Relaxed surfaces of Li2YTa2O7 (I4/mmm)

Miller indices refer to the conventional cell with roughly a = 3.9 Å, c = 18.2 Å. A slab's termination, or an adsorbate's site, needn't be the most stable one. Unless it was free, the lattice is the bulk crystal's, which may come from another functional.

A (103) slab (16 Li, 56 O, 16 Ta and 8 Y atoms), relaxed in r2SCAN with the first 34 atoms held:
96
Lattice="7.8533 0 0 -1.9633 10.8799 0 0 0 28.5059" pbc="T T F"
O 0 0.135 12.125
O 3.927 0.135 12.125
Ta 0 7.278 12.054
Ta 3.927 7.278 12.054
Y 1.963 4.503 12.602
Y 5.89 4.503 12.602
O 0 8.871 13.079
O 3.927 8.871 13.079
Ta 0 1.727 13.15
Ta 3.927 1.727 13.15
O 1.963 2.023 13.341
O 5.89 2.023 13.341
Li 1.963 9.411 13.428
Li 5.89 9.411 13.428
O 0 5.919 13.514
O 3.927 5.919 13.514
O 0 3.44 14.253
O 3.927 3.44 14.253
O 0 0.96 14.992
O 3.927 0.96 14.992
Li 0 8.348 15.078
Li 3.927 8.348 15.078
O 1.963 4.857 15.165
O 5.89 4.857 15.165
Ta 0 5.152 15.356
Ta 3.927 5.152 15.356
O 1.963 8.889 15.427
O 5.89 8.889 15.427
Y 1.963 2.377 15.904
Y 5.89 2.377 15.904
O 0 6.745 16.381
O 3.927 6.745 16.381
Ta 1.963 10.482 16.452
Ta 5.89 10.482 16.452
Li 3.875 0.495 7.999
O 5.778 0.141 8.073
O -0.28 7.292 8.139
O 0.014 10.828 8.057
Li -0.03 0.277 8.241
O 0.67 4.729 8.265
Li 1.931 1.767 8.481
O 1.95 8.772 8.527
O 3.77 5.372 8.612
Li 5.865 1.927 8.701
Ta -0.043 9.054 8.734
O 3.747 2.297 8.787
Ta 3.823 9.314 8.842
O 5.778 9.137 8.854
O 0.134 2.043 9.018
Y 1.779 6.392 9.158
Y 5.696 6.502 9.349
O 5.948 3.874 9.468
Ta 0.041 3.757 9.698
Ta 3.921 3.848 9.798
O 3.856 7.729 10.083
O 2.017 4.214 10.368
O -0.279 5.835 10.577
O 0.123 8.713 10.55
O 4.577 5.445 11.068
O 4.061 3.078 11.652
O -0.079 3.315 11.724
O 1.979 6.744 11.74
Li 0.024 10.298 11.791
Li 3.906 10.471 11.773
O 5.903 7.326 11.986
O 3.914 10.434 16.52
Li 5.911 7.289 16.733
Li 1.939 7.461 16.715
O 1.948 0.136 16.766
O 4.006 3.565 16.782
O -0.134 3.802 16.854
O 7.203 1.435 17.438
O 4.206 1.045 17.929
O 1.84 9.047 17.956
O 1.91 2.666 18.138
O 5.96 10.03 18.423
Ta 0.006 3.032 18.708
Ta 3.885 3.123 18.808
O 5.832 3.006 19.038
Y 6.084 0.377 19.157
Y 2.147 0.488 19.348
O 3.793 4.836 19.488
O 0.18 4.583 19.719
Ta 5.994 8.446 19.664
O 4.039 8.623 19.651
Li 5.914 4.953 19.805
Ta 2.006 8.706 19.772
O 0.156 1.508 19.894
Li 1.996 5.113 20.024
O 0.013 8.987 19.979
O 3.257 2.151 20.241
Li 3.957 6.603 20.265
O 6.001 6.739 20.433
O 1.949 6.931 20.449
O 2.244 10.468 20.367
Li 0.052 6.385 20.507

A (103) slab (8 Li, 28 O, 8 Ta and 4 Y atoms), relaxed in r2SCAN with the first 19 atoms held:
48
Lattice="3.9266 0 0 -1.9633 10.8799 0 0 0 27.7674" pbc="T T F"
O 0 3.086 11.69
Li 0 10.474 11.777
O 1.963 6.982 11.864
O 0 0.135 12.125
Ta 0 7.278 12.054
Y 1.963 4.503 12.602
O 0 8.871 13.079
Ta 0 1.727 13.15
O 1.963 2.023 13.341
Li 1.963 9.411 13.428
O 0 5.919 13.514
O 0 3.44 14.253
O 0 0.96 14.992
Li 0 8.348 15.078
O 1.963 4.857 15.165
Ta 0 5.152 15.356
O 1.963 8.889 15.427
Y 1.963 2.377 15.904
O 0 6.745 16.381
O 0 7.196 8.021
O 0 10.743 8.117
Li 0 0.131 8.17
O 0 4.735 8.197
O 1.963 8.875 8.597
Li 1.963 1.611 8.675
Ta 0 8.947 8.743
Y 1.963 6.082 8.782
O 0 1.959 8.967
Ta 0 3.652 9.737
O 1.963 3.96 9.958
O 0 8.719 10.571
O 0 5.695 10.666
Li 1.963 7.32 16.616
Ta 1.963 10.416 16.603
O 0 10.756 16.827
O 0 3.997 16.9
O 0 1.58 17.313
Li 0 6.253 18.282
O 1.963 2.893 18.487
O 1.963 6.708 18.599
Ta 0 3.158 18.742
O 1.963 10.426 18.749
Y 1.963 0.63 19.105
Ta 1.963 8.503 19.115
O 0 8.762 19.368
O 0 4.778 19.654
Li 1.963 5.302 19.849
O 0 1.756 20.024

A (101) slab (12 Li, 42 O, 12 Ta and 6 Y atoms), relaxed in r2SCAN with the first 26 atoms held:
72
Lattice="7.8533 0 0 -1.9633 9.3561 0 0 0 26.8176" pbc="T T F"
Y 1.963 8.532 11.489
Y 5.89 8.532 11.489
O 1.963 0.823 11.843
O 5.89 0.823 11.843
Li 1.963 3.648 12.449
Li 5.89 3.648 12.449
O 0 4.277 12.584
O 3.927 4.277 12.584
Ta 0 6.129 12.981
Ta 3.927 6.129 12.981
O 1.963 6.473 13.055
O 5.89 6.473 13.055
O 0 8.12 13.409
O 3.927 8.12 13.409
O 0 0.411 13.762
O 3.927 0.411 13.762
Ta 1.963 0.755 13.836
Ta 5.89 0.755 13.836
O 1.963 2.607 14.234
O 5.89 2.607 14.234
Li 0 3.236 14.369
Li 3.927 3.236 14.369
O 0 6.061 14.975
O 3.927 6.061 14.975
Y 1.963 7.708 15.328
Y 5.89 7.708 15.328
Y 0.001 0.318 7.99
O 6.17 1.709 8.089
O 1.667 1.799 8.107
Li 1.961 4.22 8.604
O 3.748 5.109 8.771
Li 5.84 4.669 8.871
O 0.184 5.036 8.865
Ta -0.054 6.826 9.228
Ta 3.88 6.9 9.187
O 1.954 7.38 9.211
O 5.892 6.578 9.492
O -0.549 8.904 9.58
O 4.484 8.893 9.6
Ta 2.017 1.569 9.92
Ta 5.86 1.607 9.911
O 3.934 1.024 10.007
O -0.007 1.644 10.212
O 5.719 3.415 10.411
O 2.117 3.362 10.464
Li 0.052 3.724 10.495
Li 3.889 4.084 10.557
O 0.113 6.996 11.177
O 3.84 6.952 11.16
O -0.113 9.245 15.641
O 4.013 9.289 15.658
Li 5.928 2.8 16.26
Li 1.911 3.16 16.323
O -0.154 3.522 16.353
O 4.097 3.469 16.407
O 1.97 5.24 16.606
O 5.883 5.86 16.81
Ta -0.054 5.315 16.897
Ta 3.957 5.277 16.907
O 0.549 7.336 17.238
O 3.37 7.347 17.218
O 3.925 0.306 17.325
Ta 2.017 0.059 17.589
O 5.899 8.861 17.606
Ta 3.973 9.341 17.631
Li 3.977 2.215 17.947
O 1.779 1.849 17.952
O 6.068 1.775 18.046
Li 0.003 2.664 18.213
O 0.297 5.085 18.711
O 3.647 5.175 18.729
Y 1.963 6.566 18.828

A (001) slab (8 Li, 28 O, 8 Ta and 4 Y atoms), relaxed in r2SCAN with the first 28 atoms held:
48
Lattice="5.5531 0 0 0 5.5531 0 0 0 33.5955" pbc="T T F"
O 0 0 12.224
Y 2.777 0 12.224
Y 0 2.777 12.224
O 2.777 2.777 12.224
O 1.388 1.388 13.909
O 4.165 1.388 13.909
O 1.388 4.165 13.909
O 4.165 4.165 13.909
Ta 0 0 14.261
Ta 2.777 2.777 14.261
O 0 0 16.155
O 2.777 2.777 16.155
Li 1.388 1.388 16.798
Li 4.165 1.388 16.798
Li 1.388 4.165 16.798
Li 4.165 4.165 16.798
O 2.777 0 17.441
O 0 2.777 17.441
Ta 2.777 0 19.335
Ta 0 2.777 19.335
O 1.388 1.388 19.687
O 4.165 1.388 19.687
O 1.388 4.165 19.687
O 4.165 4.165 19.687
Y 0 0 21.372
O 2.777 0 21.372
O 0 2.777 21.372
Y 2.777 2.777 21.372
Li 1.388 1.388 7.705
Li 1.388 4.165 7.705
O 0.427 0 8.345
O 2.35 2.777 8.345
Ta 0.016 0 10.169
Ta 2.76 2.777 10.169
O 4.165 1.388 10.475
O 4.165 4.165 10.475
O 1.388 1.388 10.664
O 1.388 4.165 10.664
O 4.165 1.388 22.931
O 4.165 4.165 22.931
O 1.388 1.388 23.12
O 1.388 4.165 23.12
Ta 2.793 0 23.426
Ta 5.537 2.777 23.426
O 3.203 0 25.251
O 5.126 2.777 25.251
Li 4.165 1.388 25.891
Li 4.165 4.165 25.891
